Relaxed structures: P42/mnm SnO2(100) on I41/amd NbBO4(110)

5 cells of SnO2(100) on 3 of NbBO4(110), with [011] along [001]; the film is strained by −0.3% and −4.8% in the plane and +3.3% along its normal. The learned potential PET-MAD placed the film on the substrate, for up to three pairs of terminations. DFT then relaxed up to 6 Å on each side of the interface, with the rest of the substrate held and the rest of the film rigid, and the same atoms of each slab alone.

The strained slab of P42/mnm SnO2(100) alone (80 O and 40 Sn atoms), relaxed in r2SCAN+rVV10:
120
Lattice="2.9009 4.6517 0 -12.6395 4.6517 0 0 0 33.6" pbc="T T F"
O -0.597 2.651 7.175
O -6.233 3.582 7.175
O -11.869 4.512 7.175
O -1.965 5.442 7.174
O -7.601 6.373 7.174
Sn 0.674 1.536 8.212
Sn -4.962 2.466 8.212
Sn -0.693 4.327 8.212
Sn -6.329 5.258 8.212
Sn -7.697 8.048 8.212
O -3.236 1.551 9.037
O 1.033 3.412 9.037
O -4.604 4.342 9.037
O -10.239 5.272 9.037
O -5.971 7.133 9.037
O -0.483 1.066 9.813
O -1.851 3.857 9.813
O -7.487 4.788 9.813
O -3.219 6.648 9.813
O -8.854 7.579 9.813
Sn -2.094 2.026 10.669
Sn -7.73 2.956 10.669
Sn 2.174 3.887 10.669
Sn -3.462 4.817 10.668
Sn -9.098 5.747 10.668
O -3.664 3.006 11.56
O -9.3 3.936 11.56
O 0.604 4.867 11.56
O -5.032 5.797 11.56
O -10.668 6.727 11.56
O -0.847 2.544 12.222
O -6.483 3.474 12.222
O -2.215 5.335 12.222
O -7.851 6.265 12.222
O -9.218 9.056 12.222
Sn 0.717 1.56 13.115
Sn -4.919 2.49 13.115
Sn -0.651 4.351 13.115
Sn -6.287 5.281 13.115
Sn -7.654 8.072 13.115
O -3.375 1.496 14.038
O 0.894 3.356 14.038
O -4.742 4.287 14.038
O -10.378 5.217 14.038
O -6.11 7.078 14.038
O -0.554 1.031 14.65
O -1.922 3.822 14.65
O -7.558 4.752 14.65
O -3.29 6.613 14.65
O -8.926 7.543 14.65
Sn -2.101 2.024 15.571
Sn -7.737 2.955 15.571
Sn 2.167 3.885 15.571
Sn -3.469 4.815 15.571
Sn -9.104 5.746 15.571
O -3.647 3.018 16.492
O -9.283 3.948 16.492
O 0.622 4.879 16.492
O -5.014 5.809 16.492
O -10.65 6.739 16.492
O -0.829 2.553 17.104
O -6.465 3.484 17.104
O -2.197 5.344 17.104
O -7.833 6.275 17.104
O -9.2 9.066 17.104
Sn 0.717 1.56 18.026
Sn -4.919 2.49 18.026
Sn -0.651 4.351 18.026
Sn -6.287 5.281 18.026
Sn -7.654 8.072 18.026
O -3.375 1.496 18.948
O 0.894 3.356 18.948
O -4.742 4.287 18.948
O -10.378 5.217 18.948
O -6.11 7.078 18.948
O -0.554 1.031 19.56
O -1.922 3.822 19.56
O -7.558 4.752 19.56
O -3.29 6.613 19.56
O -8.926 7.543 19.56
Sn -2.101 2.024 20.481
Sn -7.737 2.955 20.481
Sn 2.167 3.885 20.481
Sn -3.469 4.815 20.481
Sn -9.104 5.746 20.481
O -3.662 3.009 21.375
O -9.298 3.939 21.375
O 0.606 4.87 21.375
O -5.03 5.8 21.375
O -10.666 6.73 21.375
O -0.848 2.541 22.042
O -6.484 3.471 22.042
O -2.216 5.332 22.042
O -7.852 6.262 22.042
O -9.219 9.053 22.042
Sn 0.725 1.563 22.929
Sn -4.911 2.493 22.929
Sn -0.642 4.354 22.929
Sn -6.278 5.284 22.929
Sn -7.646 8.075 22.929
O -3.302 1.534 23.784
O 0.967 3.394 23.784
O -4.669 4.325 23.784
O -10.305 5.255 23.784
O -6.037 7.116 23.784
O -0.421 1.087 24.563
O -1.788 3.878 24.563
O -7.424 4.808 24.563
O -3.156 6.669 24.563
O -8.792 7.599 24.563
Sn -2.138 2.002 25.388
Sn -7.774 2.932 25.388
Sn 2.13 3.862 25.388
Sn -3.506 4.793 25.388
Sn -9.142 5.723 25.388
O -3.401 3.12 26.431
O -9.037 4.05 26.431
O 0.868 4.981 26.431
O -4.768 5.911 26.431
O -10.404 6.841 26.431
